Relaxed point defects in CsRbMg2P2 (P4/nmm)

Each is one defect in a periodic cell, named by the atoms that it adds and removes. Nearby atoms may have rearranged, and its site needn't be the most stable one. Unless it was free, the lattice is the bulk crystal's, which may come from another functional.

One P vacancy (Cs10Mg20P19Rb10, charge -1), relaxed in r2SCAN+rVV10:
59
Lattice="-4.4906 -8.9812 0 -8.9812 4.4906 0 4.4906 0 -16.2795" pbc="T T T"
Rb -7.861 -3.369 -15.188
Rb -3.342 -3.36 -15.161
Rb 1.116 -3.362 -15.161
Rb -3.363 1.134 -15.159
Rb 1.093 1.123 -15.156
P -5.622 -5.593 -13.652
P -1.119 -5.628 -13.657
P -5.609 -1.116 -13.682
P -1.123 -1.119 -13.656
P -5.621 3.368 -13.676
Mg -1.149 -7.874 -12.329
Mg -3.369 -5.611 -12.258
Mg -1.13 -3.364 -12.256
Mg -5.587 -3.344 -12.334
Mg -7.845 -1.101 -12.302
Mg -3.364 -1.108 -12.269
Mg 1.115 -1.131 -12.266
Mg -5.617 1.125 -12.259
Mg -1.12 1.125 -12.252
Mg -3.387 3.359 -12.29
P -3.336 -7.858 -10.936
P -3.402 -3.361 -10.94
P 1.121 -3.383 -10.925
P -3.374 1.142 -10.927
Cs -5.591 -5.598 -9.202
Cs -1.143 -5.623 -9.207
Cs -5.559 -1.099 -9.179
Cs -1.12 -1.125 -9.202
Cs -5.686 3.338 -9.173
Cs -3.387 -7.869 -7.07
Cs -7.855 -3.374 -7.093
Cs -3.354 -3.368 -7.071
Cs -7.871 1.107 -7.075
Cs -3.349 1.141 -7.068
P -5.611 -5.612 -5.344
P -10.104 -1.125 -5.341
P -5.614 -1.124 -5.347
P -1.123 -1.124 -5.342
P -5.609 3.372 -5.347
Mg -5.613 -7.86 -4.001
Mg -7.856 -5.614 -4.005
Mg -3.368 -5.613 -4.003
Mg -10.105 -3.368 -4
Mg -5.611 -3.369 -4.002
Mg -1.122 -3.368 -3.997
Mg -7.858 -1.124 -4.002
Mg -3.368 -1.122 -4.008
Mg -5.612 1.124 -4.007
Mg -7.857 3.367 -4.007
P -3.368 -7.859 -2.6
P -7.856 -3.369 -2.601
P -3.369 -3.367 -2.599
P -7.854 1.124 -2.603
P -3.368 1.124 -2.6
Rb -10.101 -5.606 -1.153
Rb -5.614 -5.617 -1.151
Rb -10.101 -1.12 -1.153
Rb -5.613 -1.119 -1.156
Rb -1.125 -1.12 -1.153

One interstitial P atom (Cs10Mg20P21Rb10, charge +1), loosely relaxed in r2SCAN+rVV10:
61
Lattice="-4.4906 -8.9812 0 -8.9812 4.4906 0 4.4906 0 -16.2795" pbc="T T T"
Rb -2.306 -3.373 -15.745
Rb -8.213 -3.38 -15.308
Rb 1.191 -3.419 -15.189
Rb -3.411 1.122 -15.208
Rb 1.069 1.18 -15.2
P -5.103 -3.359 -14.574
P -1.19 -5.631 -13.654
P -1.148 -1.081 -13.696
P -5.69 3.343 -13.688
P -5.749 -5.361 -13.647
P -5.759 -1.364 -13.636
Mg -3.413 -1.224 -12.378
Mg -1.219 -7.856 -12.284
Mg -3.421 -5.509 -12.334
Mg -1.172 -3.369 -12.316
Mg -7.992 -1.193 -12.267
Mg 1.075 -1.123 -12.326
Mg -3.488 3.433 -12.291
Mg -1.15 1.049 -12.241
Mg -5.644 1.189 -12.245
Mg -5.677 -3.364 -11.956
P -3.44 -7.832 -10.973
P 1.106 -3.407 -11.002
P -3.396 1.128 -11.044
P -7.969 -3.38 -10.837
P -3.38 -3.348 -10.842
Cs -1.182 -5.604 -9.253
Cs -1.134 -1.141 -9.271
Cs -5.643 -5.668 -9.226
Cs -5.622 -1.058 -9.239
Cs -5.677 3.372 -9.248
Cs -3.365 -7.868 -6.927
Cs -7.848 -3.355 -6.936
Cs -3.378 -3.365 -6.934
Cs -7.883 1.111 -6.927
Cs -3.362 1.118 -6.93
P -5.591 -5.621 -5.351
P -5.609 3.358 -5.368
P -10.096 -1.111 -5.34
P -5.595 -1.104 -5.328
P -1.116 -1.148 -5.339
Mg -7.849 -5.612 -4.008
Mg -3.342 -5.614 -3.984
Mg -10.092 -3.373 -4.012
Mg -5.598 -3.367 -3.985
Mg -7.849 -1.113 -3.974
Mg -3.35 -1.129 -3.982
Mg -1.104 1.102 -4.017
Mg -5.603 1.153 -3.973
Mg -7.843 3.352 -3.972
Mg -1.116 -3.386 -3.933
P -7.839 -3.373 -2.689
P -3.356 -7.876 -2.648
P -3.372 -3.377 -2.567
P -7.845 1.128 -2.572
P -3.34 1.137 -2.621
Rb -5.542 -5.759 -1.284
Rb -1.128 -1.142 -1.152
Rb -5.52 -0.946 -1.238
Rb -10.067 -5.466 -1.06
Rb -10.061 -1.276 -1.061

One interstitial P atom (Cs10Mg20P21Rb10, charge +3), relaxed in r2SCAN+rVV10:
61
Lattice="-4.4906 -8.9812 0 -8.9812 4.4906 0 4.4906 0 -16.2795" pbc="T T T"
Rb -8.582 -3.374 -15.53
Rb -2.613 -3.374 -15.543
Rb 1.187 -3.426 -15.221
Rb -3.369 1.123 -15.227
Rb 1.064 1.183 -15.221
P -5.593 -3.355 -14.735
P -5.613 -5.279 -13.692
P -5.619 -1.441 -13.677
P -1.102 -1.099 -13.702
P -5.633 3.344 -13.699
P -1.121 -5.616 -13.646
Mg -1.159 -7.861 -12.303
Mg -7.938 -5.533 -12.296
Mg -1.087 -3.368 -12.307
Mg -3.285 -1.202 -12.296
Mg 1.123 -1.123 -12.336
Mg -3.282 -5.534 -12.241
Mg -7.947 -1.202 -12.238
Mg -1.113 0.991 -12.236
Mg -5.621 1.249 -12.237
Mg -5.614 -3.368 -11.932
P -3.365 1.124 -11.081
P -3.409 -7.815 -11.001
P 1.161 -3.412 -11.001
P -7.907 -3.389 -10.852
P -3.318 -3.348 -10.853
Cs -5.631 -5.683 -9.197
Cs -1.125 -5.615 -9.211
Cs -5.595 -1.056 -9.203
Cs -1.075 -1.144 -9.227
Cs -5.657 3.388 -9.231
Cs -3.36 -7.861 -6.918
Cs -7.841 -3.36 -6.937
Cs -3.371 -3.372 -6.939
Cs -7.862 1.114 -6.921
Cs -3.373 1.123 -6.931
P -5.611 -5.617 -5.332
P -10.1 -1.113 -5.336
P -5.603 -1.107 -5.313
P -1.125 -1.138 -5.319
P -5.614 3.352 -5.348
Mg -7.872 -5.615 -3.983
Mg -3.354 -5.61 -3.979
Mg -10.097 -3.371 -4.022
Mg -5.594 -3.36 -4.002
Mg -1.123 -3.387 -3.961
Mg -7.863 -1.11 -3.951
Mg -3.363 -1.126 -3.954
Mg -5.615 1.141 -3.959
Mg -1.132 1.11 -4.003
Mg -7.845 3.35 -3.957
P -3.374 -7.868 -2.663
P -7.843 -3.366 -2.66
P -3.377 -3.381 -2.584
P -7.858 1.123 -2.572
P -3.355 1.134 -2.593
Rb -5.603 -5.621 -1.308
Rb -1.175 -1.217 -1.19
Rb -5.557 -1.027 -1.196
Rb -10.105 -5.51 -1.114
Rb -10.094 -1.222 -1.113

One interstitial P atom (Cs10Mg20P21Rb10, charge -1), relaxed in r2SCAN+rVV10:
61
Lattice="-4.4906 -8.9812 0 -8.9812 4.4906 0 4.4906 0 -16.2795" pbc="T T T"
Rb -3.32 -3.364 -15.279
Rb 1.151 -3.367 -15.271
Rb -3.318 1.104 -15.272
Rb 1.159 1.102 -15.273
Rb -7.816 -3.382 -15.241
P -5.543 -5.641 -13.859
P -1.106 -5.613 -13.858
P -5.561 -1.109 -13.858
P -5.58 3.327 -13.856
P -1.081 -1.136 -13.827
Mg -1.143 -7.886 -12.515
Mg -3.324 -5.626 -12.461
Mg -5.506 -3.37 -12.514
Mg -1.099 -3.379 -12.465
Mg 1.164 -1.154 -12.468
Mg -7.828 -1.072 -12.514
Mg -3.324 -1.118 -12.465
Mg -5.57 1.109 -12.455
Mg -1.062 1.106 -12.467
Mg -3.311 3.29 -12.512
P -7.815 -3.382 -11.417
P -3.316 -7.896 -11.133
P -3.334 -3.357 -11.129
P 1.141 -3.387 -11.128
P -3.301 1.117 -11.127
Cs -5.478 -5.703 -9.356
Cs -1.153 -5.557 -9.359
Cs -1.084 -1.129 -9.406
Cs -5.504 -1.045 -9.354
Cs -5.651 3.283 -9.362
P -7.802 -3.394 -9.253
Cs -3.205 -7.857 -6.921
Cs -3.47 -3.355 -6.928
Cs -7.832 1.011 -6.919
Cs -3.33 1.273 -6.926
Cs -7.833 -3.348 -6.36
P -1.092 -1.105 -5.267
P -5.558 -1.069 -5.152
P -5.549 -5.624 -5.148
P -10.112 -1.08 -5.149
P -5.611 3.35 -5.146
Mg -5.562 -7.859 -3.87
Mg -1.117 -3.334 -3.873
Mg -3.323 -1.083 -3.877
Mg -7.846 3.364 -3.869
Mg -7.819 -5.629 -3.814
Mg -3.34 -5.595 -3.826
Mg -10.109 -3.36 -3.81
Mg -5.551 -3.341 -3.816
Mg -7.839 -1.072 -3.815
Mg -5.584 1.139 -3.827
P -3.348 -7.865 -2.47
P -7.828 -3.35 -2.491
P -3.332 -3.325 -2.478
P -7.853 1.147 -2.478
P -3.315 1.13 -2.478
Rb -10.075 -5.609 -1.059
Rb -5.576 -5.606 -1.057
Rb -10.085 -1.1 -1.059
Rb -5.577 -1.099 -1.055
Rb -1.091 -1.112 -1.048

One interstitial P atom (Cs10Mg20P21Rb10, charge +2, atomic moments summing to 0.5 μB), loosely relaxed in r2SCAN+rVV10:
61
Lattice="-4.4906 -8.9812 0 -8.9812 4.4906 0 4.4906 0 -16.2795" pbc="T T T"
Rb -2.61 -3.371 -15.566
Rb -8.584 -3.372 -15.549
Rb 1.187 -3.425 -15.229
Rb -3.369 1.122 -15.238
Rb 1.063 1.179 -15.229
P -5.592 -3.36 -14.718
P -1.122 -5.615 -13.651
P -5.614 -5.307 -13.666
P -5.619 -1.419 -13.657
P -1.102 -1.099 -13.698
P -5.635 3.344 -13.697
Mg -1.158 -7.858 -12.3
Mg -7.927 -5.533 -12.303
Mg -3.295 -5.535 -12.257
Mg -1.089 -3.369 -12.302
Mg -7.934 -1.201 -12.254
Mg -3.299 -1.202 -12.304
Mg 1.122 -1.123 -12.335
Mg -1.116 0.995 -12.229
Mg -5.619 1.247 -12.232
Mg -5.614 -3.368 -11.932
P -3.367 1.124 -11.07
P -3.407 -7.817 -10.996
P 1.161 -3.41 -10.997
P -7.911 -3.386 -10.851
P -3.316 -3.35 -10.853
Cs -5.628 -5.677 -9.171
Cs -1.125 -5.615 -9.192
Cs -5.597 -1.058 -9.174
Cs -1.083 -1.145 -9.203
Cs -5.65 3.391 -9.202
Cs -3.361 -7.863 -6.901
Cs -7.843 -3.358 -6.917
Cs -3.374 -3.37 -6.927
Cs -7.862 1.112 -6.905
Cs -3.367 1.117 -6.916
P -5.61 -5.619 -5.343
P -10.096 -1.116 -5.34
P -5.602 -1.103 -5.328
P -1.127 -1.142 -5.333
P -5.613 3.356 -5.347
Mg -7.864 -5.613 -3.992
Mg -3.355 -5.615 -3.99
Mg -10.098 -3.37 -4.003
Mg -5.609 -3.358 -3.994
Mg -1.122 -3.389 -3.954
Mg -7.854 -1.115 -3.967
Mg -3.365 -1.125 -3.978
Mg -5.61 1.141 -3.951
Mg -1.119 1.107 -3.992
Mg -7.856 3.357 -3.969
P -3.371 -7.866 -2.655
P -7.847 -3.366 -2.655
P -3.378 -3.379 -2.59
P -7.856 1.123 -2.572
P -3.351 1.132 -2.592
Rb -5.606 -5.62 -1.33
Rb -1.175 -1.209 -1.223
Rb -5.555 -1.031 -1.227
Rb -10.103 -5.505 -1.139
Rb -10.094 -1.23 -1.143

One interstitial Cs atom (Cs11Mg20P20Rb10, charge +1), loosely relaxed in r2SCAN+rVV10:
61
Lattice="-4.4906 -8.9812 0 -8.9812 4.4906 0 4.4906 0 -16.2795" pbc="T T T"
Cs -8.448 -3.422 -15.089
Rb 1.026 -3.379 -15.026
Rb -3.42 1.089 -15.019
Rb 1.058 1.057 -15.038
Rb -2.919 -3.418 -14.935
P -5.669 -5.639 -13.699
P -5.68 -1.168 -13.694
P -1.153 -1.145 -13.562
P -5.733 3.294 -13.562
P -1.197 -5.645 -13.478
Mg -5.689 -3.406 -12.327
Mg -3.442 -1.157 -12.251
Mg -3.433 3.331 -12.263
Mg -3.464 -5.643 -12.211
Mg -7.901 -1.179 -12.222
Mg 1.051 -1.17 -12.177
Mg -5.691 1.064 -12.24
Mg -1.181 1.099 -12.242
Mg -1.218 -7.91 -12.129
Mg -1.166 -3.4 -12.107
P -7.903 -3.424 -10.897
P -3.472 -3.39 -10.893
P -3.434 1.092 -10.918
P -3.461 -7.884 -10.845
P 1.08 -3.431 -10.837
Cs -1.183 -5.651 -9.203
Cs -5.69 -5.631 -9.218
Cs -5.665 -1.166 -9.215
Cs -1.204 -1.141 -9.202
Cs -5.663 3.322 -9.206
Cs -3.397 -7.86 -6.966
Cs -7.908 -3.381 -6.962
Cs -3.42 -3.396 -6.977
Cs -7.896 1.117 -6.987
Cs -3.397 1.131 -6.974
P -5.646 -5.611 -5.283
P -10.143 -1.139 -5.312
P -5.664 -1.14 -5.344
P -1.142 -1.101 -5.342
P -5.63 3.384 -5.307
Mg -1.161 -3.343 -4.057
Mg -5.633 -7.857 -3.962
Mg -5.663 -3.361 -3.958
Mg -7.911 -1.139 -3.955
Mg -3.405 -1.117 -4.004
Mg -5.641 1.099 -4.048
Mg -7.869 3.389 -3.968
Mg -7.898 -5.612 -3.934
Mg -3.387 -5.613 -3.938
Mg -10.134 -3.364 -3.896
P -7.895 1.124 -2.672
P -3.424 -3.323 -2.63
P -3.382 1.087 -2.612
P -3.396 -7.857 -2.546
P -7.886 -3.364 -2.525
Rb -5.664 -5.577 -1.183
Rb -1.191 -1.126 -1.183
Rb -5.644 -1.153 -1.134
Rb -10.159 -0.47 -1.097
Rb -5.662 2.776 -1.128
Rb -10.093 -3.329 -0.136

One interstitial Rb atom (Cs10Mg20P20Rb11, charge +1), relaxed in r2SCAN+rVV10:
61
Lattice="-4.4906 -8.9812 0 -8.9812 4.4906 0 4.4906 0 -16.2795" pbc="T T T"
Rb -8.419 -3.373 -15.064
Rb -2.805 -3.367 -15.065
Rb 1.123 -3.344 -15.122
Rb -3.363 1.122 -15.124
Rb 1.127 1.095 -15.125
P -5.609 -5.606 -13.744
P -5.613 -1.132 -13.742
P -1.121 -5.615 -13.575
P -1.081 -1.1 -13.633
P -5.653 3.343 -13.633
Mg -5.612 -3.369 -12.363
Mg -3.384 -5.601 -12.284
Mg -7.839 -1.138 -12.282
Mg -3.363 -1.127 -12.315
Mg 1.123 -1.124 -12.252
Mg -5.616 1.109 -12.297
Mg -1.117 1.135 -12.299
Mg -3.369 3.37 -12.317
Mg -1.153 -7.867 -12.198
Mg -1.089 -3.362 -12.197
P -7.841 -3.381 -10.951
P -3.383 -3.36 -10.952
P -3.366 1.123 -10.973
P -3.39 -7.845 -10.905
P 1.148 -3.383 -10.904
Cs -5.628 -5.596 -9.306
Cs -1.116 -5.616 -9.293
Cs -5.595 -1.141 -9.298
Cs -1.144 -1.109 -9.291
Cs -5.593 3.356 -9.296
Cs -3.35 -7.847 -6.991
Cs -7.866 -3.381 -6.988
Cs -3.377 -3.397 -6.994
Cs -7.851 1.119 -7.001
Cs -3.349 1.141 -6.991
P -5.622 -1.151 -5.381
P -1.103 -1.103 -5.381
P -5.608 -5.617 -5.314
P -10.111 -1.144 -5.334
P -5.594 3.383 -5.334
Mg -1.124 -3.341 -4.089
Mg -5.601 1.089 -4.088
Mg -5.595 -7.866 -3.987
Mg -7.854 -5.618 -3.969
Mg -3.36 -5.613 -3.971
Mg -5.62 -3.367 -3.987
Mg -7.867 -1.143 -4.004
Mg -3.363 -1.126 -4.036
Mg -7.84 3.383 -4.005
Mg -10.099 -3.371 -3.921
P -3.385 -3.329 -2.653
P -7.853 1.12 -2.715
P -3.339 1.078 -2.653
P -3.356 -7.864 -2.543
P -7.859 -3.367 -2.543
Rb -5.609 -5.615 -1.165
Rb -5.582 -1.12 -1.162
Rb -1.141 -1.127 -1.164
Rb -10.096 -0.561 -1.222
Rb -5.61 2.804 -1.221
Rb -10.101 -3.371 -0.007

One interstitial Mg atom (Cs10Mg21P20Rb10, charge +2), relaxed in r2SCAN+rVV10:
61
Lattice="-4.4906 -8.9812 0 -8.9812 4.4906 0 4.4906 0 -16.2795" pbc="T T T"
Rb -7.922 -3.406 -15.329
Rb -3.348 -3.385 -15.334
Rb 1.109 -3.307 -15.317
Rb -3.349 1.109 -15.315
Rb 1.108 1.09 -15.284
P -5.648 -5.75 -13.8
P -1.267 -5.593 -13.792
P -5.637 -1.135 -13.78
P -1.058 -1.163 -13.739
P -5.595 3.431 -13.741
Mg -5.615 -3.571 -12.643
Mg -8.071 -1.097 -12.631
Mg -3.262 -1.113 -12.507
Mg -5.597 1.234 -12.501
Mg -1.159 -7.828 -12.38
Mg -3.434 -5.655 -12.374
Mg -1.17 -3.374 -12.393
Mg 1.154 -1.132 -12.357
Mg -1.116 1.063 -12.354
Mg -3.365 3.341 -12.401
Mg -5.797 -1.304 -11.229
P -3.544 -3.259 -11.055
P -7.729 -3.227 -11.096
P -3.37 -7.87 -10.978
P 1.227 -3.531 -11.047
P -3.46 1.029 -11.025
Cs -5.629 -5.56 -9.333
Cs -1.086 -5.616 -9.328
Cs -1.165 -1.147 -9.322
Cs -5.6 3.341 -9.322
Cs -5.51 -1.013 -8.383
Cs -3.361 -7.85 -6.924
Cs -7.924 -3.422 -6.855
Cs -3.276 -3.48 -6.846
Cs -7.956 1.225 -6.846
Cs -3.205 1.263 -6.832
P -10.087 -1.122 -5.261
P -1.121 -1.105 -5.264
P -5.605 3.372 -5.275
P -5.588 -5.591 -5.248
P -5.602 -1.113 -5.192
Mg -5.591 -7.845 -3.88
Mg -7.848 -5.598 -3.879
Mg -3.349 -5.613 -3.881
Mg -10.099 -3.366 -3.895
Mg -5.597 -3.367 -3.881
Mg -1.114 -3.358 -3.876
Mg -7.861 -1.114 -3.888
Mg -3.346 -1.108 -3.893
Mg -5.602 1.146 -3.898
Mg -7.85 3.385 -3.896
P -3.354 -7.854 -2.533
P -7.852 -3.358 -2.54
P -3.351 -3.36 -2.533
P -7.851 1.137 -2.542
P -3.354 1.138 -2.541
Rb -10.092 -5.611 -1.104
Rb -5.607 -5.608 -1.103
Rb -10.103 -1.125 -1.089
Rb -5.606 -1.103 -1.125
Rb -1.116 -1.114 -1.105

One interstitial Mg atom (Cs10Mg21P20Rb10, charge +1, atomic moments summing to 0.2 μB), relaxed in r2SCAN+rVV10:
61
Lattice="-4.4906 -8.9812 0 -8.9812 4.4906 0 4.4906 0 -16.2795" pbc="T T T"
Rb -7.922 -3.408 -15.317
Rb -3.347 -3.386 -15.319
Rb 1.107 -3.313 -15.303
Rb -3.348 1.105 -15.302
Rb 1.106 1.087 -15.272
P -5.645 -5.745 -13.797
P -1.266 -5.599 -13.793
P -5.637 -1.139 -13.769
P -1.058 -1.164 -13.737
P -5.597 3.426 -13.741
Mg -5.614 -3.568 -12.62
Mg -8.073 -1.106 -12.617
Mg -3.262 -1.115 -12.489
Mg -5.598 1.229 -12.484
Mg -1.16 -7.834 -12.355
Mg -3.429 -5.653 -12.353
Mg -1.167 -3.377 -12.368
Mg -3.365 3.339 -12.388
Mg 1.151 -1.137 -12.336
Mg -1.115 1.064 -12.331
Mg -5.804 -1.298 -11.189
P 1.222 -3.536 -11.051
P -3.532 -3.261 -11.055
P -7.739 -3.236 -11.097
P -3.37 -7.872 -10.969
P -3.452 1.031 -11.029
Cs -1.082 -5.615 -9.268
Cs -5.617 -5.544 -9.29
Cs -1.167 -1.135 -9.267
Cs -5.607 3.322 -9.279
Cs -5.55 -1.037 -8.345
Cs -3.36 -7.847 -6.951
Cs -7.907 -3.405 -6.916
Cs -3.291 -3.439 -6.895
Cs -7.928 1.21 -6.896
Cs -3.242 1.235 -6.898
P -5.586 -5.591 -5.265
P -10.087 -1.117 -5.27
P -1.115 -1.104 -5.267
P -5.607 3.376 -5.28
P -5.599 -1.111 -5.161
Mg -5.592 -7.84 -3.908
Mg -7.846 -5.596 -3.915
Mg -3.347 -5.606 -3.912
Mg -10.096 -3.362 -3.92
Mg -5.595 -3.37 -3.897
Mg -1.112 -3.357 -3.901
Mg -7.862 -1.113 -3.904
Mg -3.34 -1.104 -3.905
Mg -5.601 1.152 -3.909
Mg -7.85 3.386 -3.917
P -3.353 -7.849 -2.541
P -7.852 -3.361 -2.542
P -3.347 -3.36 -2.532
P -7.853 1.14 -2.54
P -3.349 1.145 -2.542
Rb -10.09 -5.608 -1.118
Rb -5.607 -5.609 -1.117
Rb -10.102 -1.122 -1.103
Rb -5.604 -1.102 -1.141
Rb -1.113 -1.111 -1.117

P in place of one Cs atom (Cs9Mg20P21Rb10, charge +2), loosely relaxed in r2SCAN+rVV10:
60
Lattice="-4.4906 -8.9812 0 -8.9812 4.4906 0 4.4906 0 -16.2795" pbc="T T T"
Rb -7.854 -3.364 -15.174
Rb -3.365 -3.363 -15.178
Rb 1.112 -3.372 -15.188
Rb -3.354 1.112 -15.19
Rb 1.119 1.116 -15.187
P -5.608 -5.634 -13.743
P -1.145 -5.599 -13.739
P -5.606 -1.103 -13.739
P -1.132 -1.127 -13.71
P -5.637 3.348 -13.749
Mg -1.144 -7.86 -12.417
Mg -5.609 -3.372 -12.413
Mg -7.863 -1.11 -12.368
Mg -3.378 3.352 -12.375
Mg -3.382 -5.615 -12.304
Mg -1.143 -3.378 -12.346
Mg -3.386 -1.12 -12.312
Mg 1.118 -1.13 -12.314
Mg -5.62 1.124 -12.33
Mg -1.126 1.125 -12.342
P -7.868 -3.369 -11.129
P -3.372 -7.859 -10.996
P -3.389 -3.375 -10.977
P 1.117 -3.374 -10.972
P -3.378 1.13 -10.975
Cs -1.165 -1.166 -9.382
Cs -1.015 -5.766 -9.299
Cs -5.791 -5.417 -9.289
Cs -5.75 -1.267 -9.272
Cs -5.506 3.529 -9.302
Cs -3.597 -7.83 -7.181
Cs -3.361 -3.406 -7.046
Cs -7.8 1.097 -7.05
Cs -3.344 1.175 -7.041
P -9.257 -3.353 -6.251
P -10.024 -5.26 -5.419
P -10.05 -1.459 -5.41
P -5.527 -1.105 -5.386
P -1.054 -1.125 -5.366
P -5.535 -5.646 -5.328
Mg -5.554 -3.377 -4.087
Mg -5.588 -7.855 -3.977
Mg -7.727 -5.519 -3.986
Mg -7.726 -1.233 -4.047
Mg -3.313 -1.13 -4.029
Mg -7.851 3.462 -3.975
Mg -3.385 -5.707 -3.938
Mg -1.046 -3.248 -3.938
Mg -5.528 0.974 -3.925
Mg -10.083 -3.367 -3.613
P -7.777 1.127 -2.754
P -3.262 -3.42 -2.706
P -3.352 1.165 -2.659
P -3.365 -7.877 -2.488
P -7.773 -3.352 -2.527
Rb -5.581 -5.596 -1.067
Rb -5.535 -1.182 -1.086
Rb -1.116 -1.099 -1.061
Rb -10.062 -5.689 -1.018
Rb -10.027 -1.041 -1.025

P in place of one Cs atom (Cs9Mg20P21Rb10, charge -2), relaxed in r2SCAN+rVV10:
60
Lattice="-4.4906 -8.9812 0 -8.9812 4.4906 0 4.4906 0 -16.2795" pbc="T T T"
Rb -7.864 -3.356 -15.198
Rb -3.358 -3.36 -15.19
Rb 1.097 -3.369 -15.213
Rb -3.348 1.107 -15.215
Rb 1.104 1.105 -15.215
P -5.584 -5.624 -13.739
P -1.141 -5.598 -13.738
P -5.594 -1.1 -13.725
P -1.117 -1.113 -13.689
P -5.627 3.363 -13.737
Mg -1.133 -7.847 -12.364
Mg -5.596 -3.37 -12.371
Mg -7.863 -1.107 -12.369
Mg -3.354 3.372 -12.382
Mg -3.359 -5.613 -12.278
Mg -1.126 -3.378 -12.307
Mg -3.359 -1.106 -12.318
Mg 1.128 -1.119 -12.314
Mg -5.608 1.139 -12.324
Mg -1.104 1.15 -12.293
P -7.856 -3.361 -11.112
P -3.364 -3.364 -10.97
P 1.127 -3.363 -10.972
P -3.353 1.16 -10.978
P -3.352 -7.857 -10.941
Cs -1.121 -1.156 -9.267
Cs -5.638 -1.138 -9.265
Cs -5.497 3.485 -9.194
Cs -5.818 -5.305 -9.067
Cs -0.869 -5.835 -9.044
Cs -3.421 -7.876 -6.966
Cs -3.472 -3.36 -6.969
Cs -7.833 0.993 -6.956
Cs -3.313 1.161 -7
P -6.86 -2.378 -6.347
P -5.431 -0.955 -5.387
P -5.618 -5.804 -5.274
P -1.125 -1.188 -5.314
P -10.317 -1.127 -5.293
P -5.682 3.345 -5.345
Mg -5.785 -3.44 -4.217
Mg -7.953 -1.313 -4.238
Mg -7.901 -5.6 -4.085
Mg -10.132 -3.399 -4.05
Mg -1.194 -3.442 -3.965
Mg -5.681 1.148 -3.965
Mg -7.894 3.311 -3.956
Mg -3.462 -5.665 -3.917
Mg -3.346 -1.2 -3.944
Mg -1.144 1.036 -3.923
P -7.899 -3.401 -2.602
P -3.467 -3.401 -2.583
P -7.913 1.032 -2.638
P -3.434 1.06 -2.608
P -3.394 -7.941 -2.521
Rb -10.105 -5.638 -1.163
Rb -5.701 -5.62 -1.197
Rb -10.11 -1.179 -1.195
Rb -5.703 -1.187 -1.221
Rb -1.153 -1.195 -1.121

P in place of one Cs atom (Cs9Mg20P21Rb10, charge -4), relaxed in r2SCAN+rVV10:
60
Lattice="-4.4906 -8.9812 0 -8.9812 4.4906 0 4.4906 0 -16.2795" pbc="T T T"
Rb -3.36 -3.355 -15.208
Rb 1.149 -3.389 -15.172
Rb -7.904 -3.331 -15.163
Rb -3.343 1.114 -15.224
Rb 1.091 1.114 -15.222
P -5.583 -5.623 -13.747
P -1.171 -5.581 -13.731
P -5.582 -1.092 -13.732
P -1.13 -1.128 -13.682
P -5.643 3.342 -13.697
Mg -1.147 -7.857 -12.373
Mg -5.607 -3.355 -12.385
Mg -7.867 -1.107 -12.375
Mg -3.365 3.367 -12.384
Mg -3.377 -5.608 -12.277
Mg -1.143 -3.382 -12.295
Mg -3.382 -1.104 -12.299
Mg 1.129 -1.137 -12.292
Mg -5.611 1.127 -12.266
Mg -1.115 1.141 -12.309
P -7.863 -3.358 -11.214
P -3.371 -7.865 -10.967
P -3.385 -3.353 -10.966
P 1.107 -3.386 -10.964
P -3.353 1.144 -10.97
Cs -1.127 -1.123 -9.238
Cs -0.93 -5.851 -9.074
Cs -5.812 -5.374 -9.084
Cs -5.816 -1.327 -9.084
Cs -5.402 3.585 -9.082
P -7.84 -3.359 -7.18
Cs -3.357 -7.883 -6.86
Cs -3.383 -3.362 -6.865
Cs -7.858 0.988 -6.918
Cs -3.362 1.252 -6.916
P -5.511 -5.806 -5.212
P -1.12 -1.128 -5.224
P -5.488 -0.974 -5.23
P -10.209 -0.947 -5.216
P -5.726 3.212 -5.232
Mg -9.335 -3.362 -5.111
Mg -6.363 -3.387 -5.09
Mg -7.86 -5.702 -3.984
Mg -7.855 -1.047 -3.998
Mg -3.369 -5.622 -3.783
Mg -1.118 -3.327 -3.789
Mg -3.375 -1.194 -3.821
Mg -5.61 1.117 -3.819
Mg -1.125 1.067 -3.782
Mg -7.845 3.43 -3.821
P -7.855 -3.372 -2.827
P -7.832 1.109 -2.443
P -3.39 1.125 -2.434
P -3.53 -7.876 -2.331
P -3.208 -3.363 -2.339
Rb -10.068 -5.427 -1.265
Rb -5.653 -5.424 -1.256
Rb -10.064 -1.322 -1.264
Rb -5.648 -1.314 -1.27
Rb -1.12 -1.132 -0.985
